Relaxed structures: Pbcn FeAl3Si2(100) on P42/mnm SnO2(101)

1 cell of FeAl3Si2(100) on 2 of SnO2(101), with [010] along [10-1]; the film is strained by +1.3% and −4.7% in the plane and +1.0% along its normal. The learned potential PET-MAD placed the film on the substrate, for up to three pairs of terminations. DFT then relaxed up to 6 Å on each side of the interface, with the rest of the substrate held and the rest of the film rigid, and the same atoms of each slab alone.

The interface (24 Al, 8 Fe, 56 O, 16 Si and 28 Sn atoms), relaxed in r2SCAN+rVV10:
132
Lattice="0 5.7317 0 -9.5039 0 0 0 0 43.2" pbc="T T F"
O -8.627 0.989 6.518
O -3.876 0.989 6.518
O -8.009 3.851 6.517
O -3.257 3.851 6.517
Sn -7.309 2.227 7.39
Sn -2.557 2.227 7.39
Sn -9.322 5.092 7.391
Sn -4.57 5.092 7.391
O -6.218 0.513 8.089
O -1.466 0.513 8.089
O -5.663 3.379 8.091
O -0.911 3.379 8.091
O -8.049 2.027 9.272
O -3.297 2.027 9.272
O -8.584 4.892 9.273
O -3.832 4.892 9.273
Sn -7.097 0.357 9.998
Sn -2.345 0.357 9.998
Sn -4.784 3.222 9.998
Sn -0.032 3.222 9.998
O -5.679 1.568 10.819
O -0.927 1.568 10.819
O -6.204 4.433 10.817
O -1.452 4.433 10.817
O -8.052 0.232 11.846
O -3.3 0.232 11.846
O -8.58 3.098 11.846
O -3.828 3.098 11.846
Sn -4.752 1.436 12.658
Sn 0 1.436 12.658
Sn -7.128 4.302 12.658
Sn -2.376 4.302 12.658
O -6.204 2.64 13.47
O -1.452 2.64 13.47
O -5.676 5.506 13.47
O -0.923 5.506 13.47
O -8.58 1.306 14.503
O -3.828 1.306 14.503
O -8.052 4.172 14.503
O -3.3 4.172 14.503
Sn -7.128 2.51 15.315
Sn -2.376 2.51 15.315
Sn -4.752 5.376 15.315
Sn 0 5.376 15.315
O -6.204 0.848 16.127
O -1.452 0.848 16.127
O -5.676 3.714 16.127
O -0.923 3.714 16.127
O -8.052 2.38 17.16
O -3.3 2.38 17.16
O -8.58 5.246 17.16
O -3.828 5.246 17.16
Sn -7.128 0.718 17.972
Sn -2.376 0.718 17.972
Sn -4.752 3.584 17.972
Sn 0 3.584 17.972
O -5.676 1.922 18.784
O -0.923 1.922 18.784
O -6.204 4.788 18.784
O -1.452 4.788 18.784
O -8.021 0.579 19.829
O -3.292 0.595 19.818
O -3.83 3.449 19.835
O -8.588 3.458 19.818
Sn -9.493 1.782 20.605
Sn -4.783 1.765 20.613
Sn -7.093 4.622 20.621
Sn -2.363 4.668 20.617
O -5.612 0.059 21.445
O -0.938 0.162 21.453
O -6.224 2.943 21.468
O -1.401 3.031 21.517
O -8.635 1.719 22.448
O -3.876 1.675 22.445
O -7.969 4.545 22.462
O -3.23 4.571 22.49
Sn -2.496 2.848 23.225
Sn -9.392 0.008 23.277
Sn -7.135 2.838 23.347
Sn -4.764 5.676 23.33
O -6.425 1.003 24.023
O -5.423 3.805 24.15
O -2.226 1.349 24.694
O -1.695 3.789 24.931
Si -3.544 0.488 25.628
Si -8.315 2.877 25.725
Al -6.626 0.804 25.785
Al -5.319 4.176 25.939
Al -0.449 4.847 25.927
Al -1.426 2.32 26.055
Fe -2.84 4.335 26.69
Fe -7.68 4.715 26.811
Al -3.999 2.28 27.336
Al -8.762 0.964 27.448
Si -1.974 0.432 27.743
Si -6.774 2.809 27.653
Si -2.064 3.436 28.609
Al -8.9 3.88 28.715
Al -4.12 5.141 28.655
Si -6.818 5.537 28.688
Fe -2.93 1.485 29.627
Al -5.279 1.606 29.624
Al -0.535 1.67 29.65
Fe -7.657 1.795 29.624
Al -6.584 3.797 30.493
Al -1.805 5.197 30.491
Si -3.774 3.487 30.627
Si -8.533 5.54 30.67
Si -3.786 0.636 31.669
Si -8.544 2.648 31.656
Al -6.573 0.924 31.844
Al -1.827 2.361 31.85
Fe -2.893 4.397 32.685
Al -5.268 4.477 32.666
Fe -7.658 4.618 32.657
Al -0.515 4.469 32.772
Al -8.793 0.957 33.533
Al -4.03 2.329 33.588
Si -2.001 0.62 33.695
Si -6.791 2.688 33.694
Si -6.74 5.546 34.579
Si -1.988 3.455 34.748
Al -3.994 5.164 34.838
Al -8.774 3.809 35.086
Fe -2.907 1.495 35.605
Fe -7.593 1.742 35.581
Al -0.488 1.47 35.913
Al -5.253 1.44 35.974
Al -6.392 3.71 36.456
Si -3.639 3.344 36.69
Al -2.248 5.325 36.78
Si -7.9 5.605 36.768

The strained slab of Pbcn FeAl3Si2(100) alone (24 Al, 8 Fe and 16 Si atoms), relaxed in r2SCAN+rVV10:
48
Lattice="0 5.7317 0 -9.5039 0 0 0 0 25.6" pbc="T T F"
Al -2.407 2.537 6.992
Si -3.567 0.457 7.23
Si -7.893 2.716 7.193
Al -6.313 0.866 7.488
Al -5.231 4.271 7.911
Al -0.489 4.294 8.024
Fe -2.9 4.333 8.341
Fe -7.593 4.618 8.342
Al -8.802 0.935 8.808
Al -3.984 2.278 9.101
Si -1.99 0.552 9.203
Si -6.7 2.708 9.367
Si -6.805 5.591 10.223
Si -2.021 3.482 10.27
Al -8.772 3.825 10.406
Al -4.037 5.182 10.353
Al -0.504 1.611 11.166
Fe -2.879 1.501 11.276
Al -5.254 1.597 11.292
Fe -7.642 1.776 11.289
Al -6.546 3.815 12.098
Al -1.777 5.205 12.136
Si -3.746 3.473 12.277
Si -8.516 5.54 12.288
Si -3.755 0.628 13.296
Si -8.512 2.64 13.282
Al -6.541 0.916 13.47
Al -1.796 2.353 13.476
Fe -2.861 4.389 14.311
Al -5.237 4.469 14.292
Fe -7.626 4.61 14.283
Al -0.483 4.461 14.399
Al -8.761 0.949 15.16
Al -3.999 2.321 15.214
Si -1.969 0.612 15.321
Si -6.76 2.68 15.32
Si -6.708 5.538 16.205
Si -1.956 3.447 16.374
Al -3.962 5.156 16.464
Al -8.742 3.801 16.713
Fe -2.876 1.487 17.231
Fe -7.562 1.734 17.207
Al -0.456 1.462 17.539
Al -5.221 1.432 17.601
Al -6.36 3.702 18.082
Si -3.607 3.336 18.316
Al -2.216 5.318 18.406
Si -7.868 5.597 18.395
